Relaxed surfaces of TiAs (P63/mmc)

Miller indices refer to the conventional cell with roughly a = 3.6 Å, c = 6.1 Å. A slab's termination, or an adsorbate's site, needn't be the most stable one. Unless it was free, the lattice is the bulk crystal's, which may come from another functional.

A (10-10) slab with NH2 added as an adsorbate (As12H2NTi12), relaxed in r2SCAN with the first 14 atoms held:
27
Lattice="3.6717 6.0386 0 -3.6717 6.0386 0 0 0 23.1794" pbc="T T F"
As 0 4.529 6.101
As 0 10.568 6.101
Ti -1.836 3.133 7.238
Ti 1.836 3.133 7.238
Ti -1.836 5.925 7.238
Ti 1.836 5.925 7.238
As 0 1.51 8.167
As 0 7.548 8.167
As -1.836 4.529 9.337
As 1.836 4.529 9.337
Ti 0 0 10.34
Ti 0 3.019 10.34
Ti 0 6.039 10.34
Ti 0 9.058 10.34
As -1.836 7.53 11.383
As 1.836 7.566 11.383
As 0.033 4.529 12.482
As -0.032 10.567 12.483
Ti 1.836 6.179 13.443
Ti -1.835 8.916 13.443
Ti -1.835 3.043 13.607
Ti -1.835 6.013 13.607
As 0 1.509 14.575
As 0.001 7.548 14.575
N -1.835 4.529 15.106
H -2.65 4.53 15.71
H -1.023 4.529 15.713
